Relaxed structures from a DFT study of an adlayer of atomic Zn on Rh(111)

They can include metastable forms and reference structures, such as a clean host or a free molecule. Learned potentials proposed many of the starting structures, and made any amorphous part.

A slab (Rh64Zn14), relaxed in rev-vdW-DF2 with the first 32 atoms held:
78
Lattice="10.7803 0 0 -5.3901 9.336 0 0 0 22.5" pbc="T T F"
Rh 0 1.556 6
Rh 2.695 1.556 6
Rh 5.39 1.556 6
Rh 8.085 1.556 6
Rh -1.347 3.89 6
Rh 1.347 3.89 6
Rh 4.043 3.89 6
Rh 6.738 3.89 6
Rh -2.695 6.224 6
Rh 0 6.224 6
Rh 2.695 6.224 6
Rh 5.39 6.224 6
Rh -4.043 8.558 6
Rh -1.348 8.558 6
Rh 1.348 8.558 6
Rh 4.043 8.558 6
Rh 1.347 0.778 8.2
Rh 4.043 0.778 8.2
Rh 6.738 0.778 8.2
Rh 9.433 0.778 8.2
Rh 0 3.112 8.2
Rh 2.695 3.112 8.2
Rh 5.39 3.112 8.2
Rh 8.085 3.112 8.2
Rh -1.347 5.446 8.2
Rh 1.347 5.446 8.2
Rh 4.043 5.446 8.2
Rh 6.738 5.446 8.2
Rh -2.695 7.78 8.2
Rh 0 7.78 8.2
Rh 2.695 7.78 8.2
Rh 5.39 7.78 8.2
Rh 0 0 10.373
Rh 2.694 0 10.378
Rh 5.388 0.001 10.373
Rh 8.084 0.005 10.369
Rh -1.348 2.337 10.377
Rh 1.347 2.334 10.378
Rh 4.042 2.335 10.378
Rh 6.739 2.338 10.378
Rh -2.694 4.667 10.365
Rh -0.003 4.667 10.377
Rh 2.695 4.668 10.373
Rh 5.395 4.667 10.379
Rh -4.039 6.999 10.379
Rh -1.35 6.999 10.378
Rh 1.342 7 10.369
Rh 4.048 6.999 10.371
Rh -0.01 1.562 12.587
Rh 2.691 1.558 12.589
Rh 5.392 1.562 12.587
Rh 8.081 1.564 12.586
Rh -1.355 3.895 12.573
Rh 1.337 3.896 12.587
Rh 4.045 3.896 12.586
Rh 6.737 3.894 12.574
Rh -2.699 6.223 12.574
Rh -0.009 6.224 12.586
Rh 2.69 6.225 12.572
Rh 5.392 6.223 12.585
Rh -4.046 8.553 12.586
Rh -1.352 8.553 12.587
Rh 1.342 8.561 12.573
Rh 4.039 8.562 12.572
Zn -2.696 4.668 14.617
Zn 1.329 0.78 14.713
Zn 4.04 0.78 14.714
Zn 6.753 0.822 14.694
Zn 9.399 0.82 14.693
Zn 2.684 3.127 14.713
Zn -0.125 3.184 14.679
Zn 5.495 3.188 14.679
Zn 1.294 5.455 14.693
Zn 4.074 5.457 14.691
Zn -2.709 7.651 14.679
Zn -0.03 7.745 14.694
Zn 5.397 7.747 14.691
Zn 2.685 7.786 14.711

A slab (Rh64Zn14), relaxed in rev-vdW-DF2 with the first 32 atoms held:
78
Lattice="10.7803 0 0 -5.3901 9.336 0 0 0 22.5" pbc="T T F"
Rh 0 1.556 6
Rh 2.695 1.556 6
Rh 5.39 1.556 6
Rh 8.085 1.556 6
Rh -1.347 3.89 6
Rh 1.347 3.89 6
Rh 4.043 3.89 6
Rh 6.738 3.89 6
Rh -2.695 6.224 6
Rh 0 6.224 6
Rh 2.695 6.224 6
Rh 5.39 6.224 6
Rh -4.043 8.558 6
Rh -1.348 8.558 6
Rh 1.348 8.558 6
Rh 4.043 8.558 6
Rh 1.347 0.778 8.2
Rh 4.043 0.778 8.2
Rh 6.738 0.778 8.2
Rh 9.433 0.778 8.2
Rh 0 3.112 8.2
Rh 2.695 3.112 8.2
Rh 5.39 3.112 8.2
Rh 8.085 3.112 8.2
Rh -1.347 5.446 8.2
Rh 1.347 5.446 8.2
Rh 4.043 5.446 8.2
Rh 6.738 5.446 8.2
Rh -2.695 7.78 8.2
Rh 0 7.78 8.2
Rh 2.695 7.78 8.2
Rh 5.39 7.78 8.2
Rh 2.689 0.002 10.369
Rh 8.088 0.001 10.379
Rh 1.343 2.331 10.372
Rh 4.046 2.337 10.375
Rh 6.74 2.333 10.373
Rh 9.428 2.335 10.371
Rh -2.695 4.668 10.367
Rh 0.002 4.669 10.364
Rh 2.694 4.673 10.376
Rh 5.389 4.673 10.373
Rh -1.347 7.006 10.363
Rh 1.349 7.002 10.376
Rh 4.044 7.005 10.379
Rh 6.736 6.997 10.373
Rh 0.004 9.332 10.377
Rh 5.383 9.332 10.375
Rh 8.085 1.542 12.589
Rh -0.01 1.561 12.582
Rh 2.692 1.56 12.581
Rh 5.391 1.556 12.59
Rh -1.351 3.897 12.581
Rh 1.341 3.894 12.573
Rh 4.039 3.899 12.589
Rh 6.739 3.897 12.57
Rh -2.697 6.225 12.579
Rh -0.007 6.225 12.568
Rh 2.707 6.243 12.592
Rh 5.37 6.24 12.591
Rh 4.016 8.549 12.582
Rh -4.05 8.555 12.58
Rh -1.352 8.559 12.572
Rh 1.365 8.568 12.592
Zn 5.342 9.306 14.65
Zn 1.35 2.347 14.713
Zn 4.053 2.341 14.72
Zn 6.771 2.301 14.689
Zn 9.408 2.283 14.695
Zn 0.015 4.686 14.714
Zn 2.719 4.735 14.691
Zn 5.38 4.715 14.69
Zn 8.082 4.666 14.721
Zn -1.326 7.007 14.71
Zn 6.686 7.005 14.694
Zn 1.463 7.072 14.663
Zn -2.683 9.33 14.708
Zn 0.065 9.325 14.692

A slab (Rh64Zn14), relaxed in rev-vdW-DF2 with the first 32 atoms held:
78
Lattice="10.7803 0 0 -5.3901 9.336 0 0 0 22.5" pbc="T T F"
Rh 0 1.556 6
Rh 2.695 1.556 6
Rh 5.39 1.556 6
Rh 8.085 1.556 6
Rh -1.347 3.89 6
Rh 1.347 3.89 6
Rh 4.043 3.89 6
Rh 6.738 3.89 6
Rh -2.695 6.224 6
Rh 0 6.224 6
Rh 2.695 6.224 6
Rh 5.39 6.224 6
Rh -4.043 8.558 6
Rh -1.348 8.558 6
Rh 1.348 8.558 6
Rh 4.043 8.558 6
Rh 1.347 0.778 8.2
Rh 4.043 0.778 8.2
Rh 6.738 0.778 8.2
Rh 9.433 0.778 8.2
Rh 0 3.112 8.2
Rh 2.695 3.112 8.2
Rh 5.39 3.112 8.2
Rh 8.085 3.112 8.2
Rh -1.347 5.446 8.2
Rh 1.347 5.446 8.2
Rh 4.043 5.446 8.2
Rh 6.738 5.446 8.2
Rh -2.695 7.78 8.2
Rh 0 7.78 8.2
Rh 2.695 7.78 8.2
Rh 5.39 7.78 8.2
Rh 2.692 0 10.374
Rh 5.39 0.003 10.369
Rh 8.082 0.007 10.376
Rh 10.779 0 10.374
Rh -1.347 2.334 10.377
Rh 1.346 2.333 10.374
Rh 4.041 2.335 10.373
Rh 6.74 2.341 10.378
Rh -2.694 4.669 10.372
Rh -0.006 4.663 10.377
Rh 2.695 4.671 10.368
Rh 5.399 4.664 10.381
Rh -4.043 7.003 10.376
Rh -1.355 6.999 10.377
Rh 1.344 7.003 10.36
Rh 4.048 6.996 10.378
Rh -0.013 1.563 12.587
Rh 2.69 1.557 12.586
Rh 5.392 1.559 12.578
Rh 8.077 1.575 12.594
Rh -1.374 3.89 12.587
Rh 1.343 3.891 12.575
Rh 4.043 3.898 12.575
Rh 6.75 3.902 12.589
Rh -2.713 6.21 12.586
Rh -0.003 6.227 12.571
Rh 2.687 6.226 12.576
Rh 5.4 6.216 12.595
Rh -4.048 8.551 12.586
Rh -1.353 8.561 12.576
Rh 1.34 8.558 12.576
Rh 4.038 8.561 12.571
Zn 1.323 0.775 14.717
Zn 4.03 0.772 14.712
Zn 6.75 0.831 14.694
Zn 9.389 0.816 14.691
Zn -0.079 3.129 14.691
Zn 2.673 3.124 14.708
Zn 5.42 3.143 14.654
Zn -1.476 5.382 14.666
Zn 1.316 5.446 14.705
Zn 4.079 5.449 14.692
Zn -2.733 7.716 14.691
Zn 5.388 7.743 14.691
Zn -0.026 7.769 14.708
Zn 2.686 7.787 14.711

A slab (Rh64Zn16), relaxed in rev-vdW-DF2 with the first 32 atoms held:
80
Lattice="10.7803 0 0 -5.3901 9.336 0 0 0 22.5" pbc="T T F"
Rh 0 1.556 6
Rh 2.695 1.556 6
Rh 5.39 1.556 6
Rh 8.085 1.556 6
Rh -1.347 3.89 6
Rh 1.347 3.89 6
Rh 4.043 3.89 6
Rh 6.738 3.89 6
Rh -2.695 6.224 6
Rh 0 6.224 6
Rh 2.695 6.224 6
Rh 5.39 6.224 6
Rh -4.043 8.558 6
Rh -1.348 8.558 6
Rh 1.348 8.558 6
Rh 4.043 8.558 6
Rh 1.347 0.778 8.2
Rh 4.043 0.778 8.2
Rh 6.738 0.778 8.2
Rh 9.433 0.778 8.2
Rh 0 3.112 8.2
Rh 2.695 3.112 8.2
Rh 5.39 3.112 8.2
Rh 8.085 3.112 8.2
Rh -1.347 5.446 8.2
Rh 1.347 5.446 8.2
Rh 4.043 5.446 8.2
Rh 6.738 5.446 8.2
Rh -2.695 7.78 8.2
Rh 0 7.78 8.2
Rh 2.695 7.78 8.2
Rh 5.39 7.78 8.2
Rh 2.692 0.002 10.367
Rh 5.388 0.002 10.367
Rh 8.083 0.002 10.367
Rh 10.778 0.002 10.367
Rh 1.345 2.336 10.367
Rh 4.04 2.335 10.367
Rh 6.735 2.336 10.367
Rh 9.43 2.336 10.367
Rh -0.003 4.669 10.367
Rh 2.692 4.669 10.367
Rh 5.388 4.669 10.367
Rh 8.083 4.669 10.367
Rh -1.35 7.003 10.367
Rh 1.345 7.003 10.367
Rh 4.04 7.003 10.367
Rh 6.735 7.003 10.367
Rh -0.005 1.559 12.583
Rh 2.69 1.559 12.583
Rh 5.385 1.559 12.583
Rh 8.08 1.559 12.583
Rh -1.352 3.893 12.583
Rh 1.342 3.893 12.583
Rh 4.038 3.893 12.583
Rh 6.733 3.893 12.583
Rh -2.7 6.227 12.582
Rh -0.005 6.227 12.583
Rh 2.69 6.227 12.583
Rh 5.385 6.227 12.583
Rh -4.047 8.561 12.583
Rh -1.352 8.561 12.583
Rh 1.343 8.561 12.583
Rh 4.038 8.561 12.583
Zn 0.001 -0.001 14.726
Zn 2.696 0 14.726
Zn 5.391 -0.001 14.726
Zn 8.086 0 14.726
Zn -1.347 2.332 14.724
Zn 1.349 2.333 14.725
Zn 4.043 2.334 14.725
Zn 6.738 2.333 14.725
Zn -2.695 4.668 14.724
Zn 0.001 4.668 14.725
Zn 2.697 4.668 14.725
Zn 5.39 4.668 14.726
Zn -4.042 7.002 14.725
Zn -1.347 7.003 14.725
Zn 1.349 7.003 14.725
Zn 4.044 7.002 14.725

A slab (Rh64Zn16), relaxed in rev-vdW-DF2 with the first 32 atoms held:
80
Lattice="10.7803 0 0 -5.3901 9.336 0 0 0 22.5" pbc="T T F"
Rh 0 1.556 6
Rh 2.695 1.556 6
Rh 5.39 1.556 6
Rh 8.085 1.556 6
Rh -1.347 3.89 6
Rh 1.347 3.89 6
Rh 4.043 3.89 6
Rh 6.738 3.89 6
Rh -2.695 6.224 6
Rh 0 6.224 6
Rh 2.695 6.224 6
Rh 5.39 6.224 6
Rh -4.043 8.558 6
Rh -1.348 8.558 6
Rh 1.348 8.558 6
Rh 4.043 8.558 6
Rh 1.347 0.778 8.2
Rh 4.043 0.778 8.2
Rh 6.738 0.778 8.2
Rh 9.433 0.778 8.2
Rh 0 3.112 8.2
Rh 2.695 3.112 8.2
Rh 5.39 3.112 8.2
Rh 8.085 3.112 8.2
Rh -1.347 5.446 8.2
Rh 1.347 5.446 8.2
Rh 4.043 5.446 8.2
Rh 6.738 5.446 8.2
Rh -2.695 7.78 8.2
Rh 0 7.78 8.2
Rh 2.695 7.78 8.2
Rh 5.39 7.78 8.2
Rh 0 0 10.369
Rh 2.695 0 10.369
Rh 5.39 0 10.369
Rh 8.085 0 10.369
Rh -1.348 2.334 10.369
Rh 1.348 2.334 10.369
Rh 4.043 2.334 10.369
Rh 6.738 2.334 10.369
Rh -2.695 4.668 10.369
Rh 0 4.668 10.369
Rh 2.695 4.668 10.369
Rh 5.39 4.668 10.369
Rh -4.043 7.002 10.369
Rh -1.347 7.002 10.369
Rh 1.348 7.002 10.369
Rh 4.043 7.002 10.369
Rh 0 1.556 12.581
Rh 2.695 1.556 12.581
Rh 5.39 1.556 12.581
Rh 8.085 1.556 12.581
Rh -1.347 3.89 12.581
Rh 1.348 3.89 12.581
Rh 4.043 3.89 12.581
Rh 6.738 3.89 12.581
Rh -2.695 6.224 12.581
Rh 0 6.224 12.581
Rh 2.695 6.224 12.581
Rh 5.39 6.224 12.582
Rh -4.043 8.558 12.581
Rh -1.348 8.558 12.581
Rh 1.347 8.558 12.581
Rh 4.043 8.558 12.581
Zn 1.347 0.778 14.721
Zn 4.043 0.778 14.721
Zn 6.738 0.779 14.721
Zn 9.433 0.778 14.721
Zn 0 3.111 14.721
Zn 2.694 3.113 14.722
Zn 5.391 3.111 14.722
Zn 8.085 3.112 14.721
Zn -1.348 5.447 14.722
Zn 1.348 5.446 14.721
Zn 4.042 5.447 14.721
Zn 6.739 5.445 14.721
Zn -2.696 7.78 14.722
Zn -0.001 7.779 14.721
Zn 2.695 7.78 14.721
Zn 5.391 7.78 14.721

A slab (Rh64Zn18), relaxed in rev-vdW-DF2 with the first 32 atoms held:
82
Lattice="10.7803 0 0 -5.3901 9.336 0 0 0 22.5" pbc="T T F"
Rh 0 1.556 6
Rh 2.695 1.556 6
Rh 5.39 1.556 6
Rh 8.085 1.556 6
Rh -1.347 3.89 6
Rh 1.347 3.89 6
Rh 4.043 3.89 6
Rh 6.738 3.89 6
Rh -2.695 6.224 6
Rh 0 6.224 6
Rh 2.695 6.224 6
Rh 5.39 6.224 6
Rh -4.043 8.558 6
Rh -1.348 8.558 6
Rh 1.348 8.558 6
Rh 4.043 8.558 6
Rh 1.347 0.778 8.2
Rh 4.043 0.778 8.2
Rh 6.738 0.778 8.2
Rh 9.433 0.778 8.2
Rh 0 3.112 8.2
Rh 2.695 3.112 8.2
Rh 5.39 3.112 8.2
Rh 8.085 3.112 8.2
Rh -1.347 5.446 8.2
Rh 1.347 5.446 8.2
Rh 4.043 5.446 8.2
Rh 6.738 5.446 8.2
Rh -2.695 7.78 8.2
Rh 0 7.78 8.2
Rh 2.695 7.78 8.2
Rh 5.39 7.78 8.2
Rh 10.777 0.003 10.342
Rh 2.685 0.006 10.359
Rh 5.388 0.003 10.39
Rh 8.068 0.004 10.37
Rh -1.342 2.325 10.352
Rh 4.049 2.343 10.363
Rh 6.729 2.338 10.359
Rh 1.354 2.358 10.394
Rh -2.682 4.679 10.368
Rh 0.014 4.655 10.386
Rh 2.673 4.661 10.385
Rh 5.38 4.681 10.351
Rh -1.353 6.991 10.353
Rh 1.333 7.01 10.372
Rh 4.036 6.994 10.376
Rh 6.732 7 10.39
Rh 0.031 1.546 12.539
Rh 2.734 1.566 12.548
Rh -1.347 3.854 12.542
Rh 4.041 3.918 12.538
Rh 6.738 3.904 12.494
Rh -0.037 6.199 12.542
Rh 2.654 6.233 12.543
Rh -1.362 8.55 12.515
Rh 4.017 8.574 12.517
Rh 5.386 1.552 12.639
Rh 8.067 1.588 12.554
Rh 5.381 6.218 12.647
Rh -4.075 8.575 12.556
Rh -2.707 6.242 12.651
Rh 1.35 8.567 12.682
Rh 1.347 3.881 13.228
Zn 3.996 0.407 14.741
Zn 7.901 3.278 14.68
Zn 5.627 4.323 14.731
Zn -1.127 7.23 14.728
Zn 3.101 7.691 14.732
Zn 5.13 9.183 14.729
Zn 1.597 1.424 14.778
Zn -0.599 2.411 14.808
Zn 3.582 2.801 14.76
Zn -0.781 4.805 14.802
Zn 3.353 5.196 14.754
Zn 1.168 6.212 14.769
Zn 8.161 0.775 14.964
Zn -3.386 8.153 14.975
Zn -3.118 5.699 15.339
Zn 5.924 1.867 15.388
Zn 5.348 6.738 15.42
Zn 0.801 8.669 15.456

A slab (Rh64Zn18), relaxed in rev-vdW-DF2 with the first 32 atoms held:
82
Lattice="10.7803 0 0 -5.3901 9.336 0 0 0 22.5" pbc="T T F"
Rh 0 1.556 6
Rh 2.695 1.556 6
Rh 5.39 1.556 6
Rh 8.085 1.556 6
Rh -1.347 3.89 6
Rh 1.347 3.89 6
Rh 4.043 3.89 6
Rh 6.738 3.89 6
Rh -2.695 6.224 6
Rh 0 6.224 6
Rh 2.695 6.224 6
Rh 5.39 6.224 6
Rh -4.043 8.558 6
Rh -1.348 8.558 6
Rh 1.348 8.558 6
Rh 4.043 8.558 6
Rh 1.347 0.778 8.2
Rh 4.043 0.778 8.2
Rh 6.738 0.778 8.2
Rh 9.433 0.778 8.2
Rh 0 3.112 8.2
Rh 2.695 3.112 8.2
Rh 5.39 3.112 8.2
Rh 8.085 3.112 8.2
Rh -1.347 5.446 8.2
Rh 1.347 5.446 8.2
Rh 4.043 5.446 8.2
Rh 6.738 5.446 8.2
Rh -2.695 7.78 8.2
Rh 0 7.78 8.2
Rh 2.695 7.78 8.2
Rh 5.39 7.78 8.2
Rh 2.698 0.002 10.374
Rh 5.383 0.002 10.411
Rh 10.765 0.006 10.373
Rh -1.349 2.335 10.373
Rh 1.338 2.341 10.364
Rh 4.049 2.33 10.357
Rh 6.731 2.333 10.367
Rh -2.694 4.679 10.354
Rh -0.009 4.67 10.358
Rh 2.697 4.66 10.364
Rh 5.392 4.68 10.381
Rh -1.351 7.019 10.36
Rh 1.348 7.005 10.365
Rh 4.045 6.998 10.377
Rh 6.725 7.003 10.374
Rh 2.68 9.325 10.351
Rh 8.09 1.538 12.506
Rh 2.666 1.589 12.521
Rh -0.007 6.219 12.512
Rh 2.686 6.193 12.547
Rh -2.689 6.253 12.54
Rh -4.069 8.585 12.547
Rh 0.005 1.566 12.628
Rh 5.382 1.587 12.63
Rh -1.374 3.886 12.584
Rh 1.319 3.917 12.581
Rh 4.064 3.877 12.557
Rh 6.772 3.899 12.552
Rh 1.337 8.558 12.628
Rh 3.999 8.552 12.574
Rh 5.377 6.234 12.681
Rh -1.376 8.559 12.681
Zn 5.376 0.135 14.717
Zn 8.045 0.224 14.73
Zn 1.833 0.663 14.726
Zn 3.841 2.101 14.728
Zn 8.008 2.713 14.703
Zn 1.257 5.667 14.671
Zn -3.252 7.561 14.727
Zn 5.698 3.624 14.794
Zn 7.757 5.128 14.788
Zn -0.9 6.96 14.773
Zn 3.304 7.162 14.793
Zn 5.248 8.585 14.783
Zn 3.495 4.696 14.895
Zn 1.516 3.064 15.014
Zn -0.692 4.238 15.057
Zn -0.602 1.676 15.28
Zn 5.539 6.114 15.568
Zn 1.194 7.813 16.116

A slab (Rh64Zn19), relaxed in rev-vdW-DF2 with the first 32 atoms held:
83
Lattice="10.7803 0 0 -5.3901 9.336 0 0 0 22.5" pbc="T T F"
Rh 0 1.556 6
Rh 2.695 1.556 6
Rh 5.39 1.556 6
Rh 8.085 1.556 6
Rh -1.347 3.89 6
Rh 1.347 3.89 6
Rh 4.043 3.89 6
Rh 6.738 3.89 6
Rh -2.695 6.224 6
Rh 0 6.224 6
Rh 2.695 6.224 6
Rh 5.39 6.224 6
Rh -4.043 8.558 6
Rh -1.348 8.558 6
Rh 1.348 8.558 6
Rh 4.043 8.558 6
Rh 1.347 0.778 8.2
Rh 4.043 0.778 8.2
Rh 6.738 0.778 8.2
Rh 9.433 0.778 8.2
Rh 0 3.112 8.2
Rh 2.695 3.112 8.2
Rh 5.39 3.112 8.2
Rh 8.085 3.112 8.2
Rh -1.347 5.446 8.2
Rh 1.347 5.446 8.2
Rh 4.043 5.446 8.2
Rh 6.738 5.446 8.2
Rh -2.695 7.78 8.2
Rh 0 7.78 8.2
Rh 2.695 7.78 8.2
Rh 5.39 7.78 8.2
Rh 8.073 0.001 10.342
Rh 6.743 2.323 10.349
Rh 2.694 0.001 10.402
Rh 5.37 -0.001 10.361
Rh 10.776 0.003 10.354
Rh -1.345 2.342 10.392
Rh 1.354 2.339 10.361
Rh 4.026 2.337 10.35
Rh -2.688 4.663 10.364
Rh -0.01 4.668 10.376
Rh 2.69 4.684 10.354
Rh 5.398 4.682 10.36
Rh -1.357 7.013 10.377
Rh 1.35 7.003 10.379
Rh 4.036 7 10.402
Rh 6.728 6.994 10.356
Rh 5.361 1.591 12.51
Rh 1.359 3.912 12.54
Rh 4.055 3.904 12.487
Rh 6.731 3.857 12.526
Rh -2.724 6.204 12.539
Rh -0.014 6.238 12.549
Rh -4.068 8.537 12.528
Rh 1.311 8.588 12.532
Rh 4.006 8.588 12.53
Rh 8.101 1.543 12.585
Rh 0.029 1.565 12.553
Rh 2.678 1.561 12.649
Rh -1.363 3.901 12.696
Rh 2.684 6.224 12.701
Rh 5.376 6.239 12.675
Rh -1.35 8.568 12.719
Zn 5.308 3.197 14.631
Zn 3.048 4.268 14.748
Zn -3.702 7.154 14.739
Zn 2.535 9.036 14.729
Zn 1.455 0.299 14.773
Zn 5.553 0.64 14.813
Zn 9.804 1.232 14.835
Zn 1.049 2.687 14.763
Zn 7.384 4.698 14.805
Zn 0.787 5.137 14.765
Zn -1.441 6.149 14.761
Zn 0.535 7.576 14.766
Zn 4.801 7.977 14.812
Zn 7.559 2.25 15.017
Zn 3.382 1.769 15.357
Zn 5.086 5.591 15.437
Zn -1.172 3.678 15.574
Zn 2.772 6.642 15.593
Zn -1.765 8.569 15.595

A slab (Rh64Zn19), relaxed in rev-vdW-DF2 with the first 32 atoms held:
83
Lattice="10.7803 0 0 -5.3901 9.336 0 0 0 22.5" pbc="T T F"
Rh 0 1.556 6
Rh 2.695 1.556 6
Rh 5.39 1.556 6
Rh 8.085 1.556 6
Rh -1.347 3.89 6
Rh 1.347 3.89 6
Rh 4.043 3.89 6
Rh 6.738 3.89 6
Rh -2.695 6.224 6
Rh 0 6.224 6
Rh 2.695 6.224 6
Rh 5.39 6.224 6
Rh -4.043 8.558 6
Rh -1.348 8.558 6
Rh 1.348 8.558 6
Rh 4.043 8.558 6
Rh 1.347 0.778 8.2
Rh 4.043 0.778 8.2
Rh 6.738 0.778 8.2
Rh 9.433 0.778 8.2
Rh 0 3.112 8.2
Rh 2.695 3.112 8.2
Rh 5.39 3.112 8.2
Rh 8.085 3.112 8.2
Rh -1.347 5.446 8.2
Rh 1.347 5.446 8.2
Rh 4.043 5.446 8.2
Rh 6.738 5.446 8.2
Rh -2.695 7.78 8.2
Rh 0 7.78 8.2
Rh 2.695 7.78 8.2
Rh 5.39 7.78 8.2
Rh 4.031 2.335 10.343
Rh 2.7 4.657 10.349
Rh 2.697 0.001 10.379
Rh 10.771 0.011 10.377
Rh -1.349 2.336 10.402
Rh 1.328 2.333 10.361
Rh 6.733 2.337 10.354
Rh -2.688 4.673 10.362
Rh -0.016 4.671 10.351
Rh 5.393 4.676 10.392
Rh -1.354 7.018 10.353
Rh 1.355 7.016 10.36
Rh 4.049 6.997 10.364
Rh 6.728 7.002 10.376
Rh -0.007 9.334 10.401
Rh 2.686 9.328 10.356
Rh 8.06 1.535 12.527
Rh 2.658 1.585 12.532
Rh 5.353 1.586 12.531
Rh 1.319 3.924 12.509
Rh -2.683 6.245 12.54
Rh 0.012 6.239 12.486
Rh 2.687 6.191 12.527
Rh 4.013 8.538 12.538
Rh -4.057 8.572 12.549
Rh 4.058 3.877 12.585
Rh 6.767 3.899 12.552
Rh -0.003 1.566 12.721
Rh -1.364 3.895 12.651
Rh 5.374 6.235 12.696
Rh -1.359 8.557 12.697
Rh 1.333 8.574 12.674
Zn 1.257 5.521 14.63
Zn 8.422 0.15 14.738
Zn 3.876 2.033 14.73
Zn -1.004 6.591 14.747
Zn 1.876 0.573 14.765
Zn 6.145 0.977 14.818
Zn 8.191 2.632 14.772
Zn 1.498 2.972 14.811
Zn 5.754 3.565 14.83
Zn 7.78 5.018 14.764
Zn 3.338 7.028 14.806
Zn -3.264 7.468 14.765
Zn 5.291 8.481 14.762
Zn 3.507 4.58 15.017
Zn -0.669 4.1 15.387
Zn 1.034 7.921 15.405
Zn -0.424 1.563 15.601
Zn 5.559 6.008 15.576
Zn -1.277 8.973 15.585
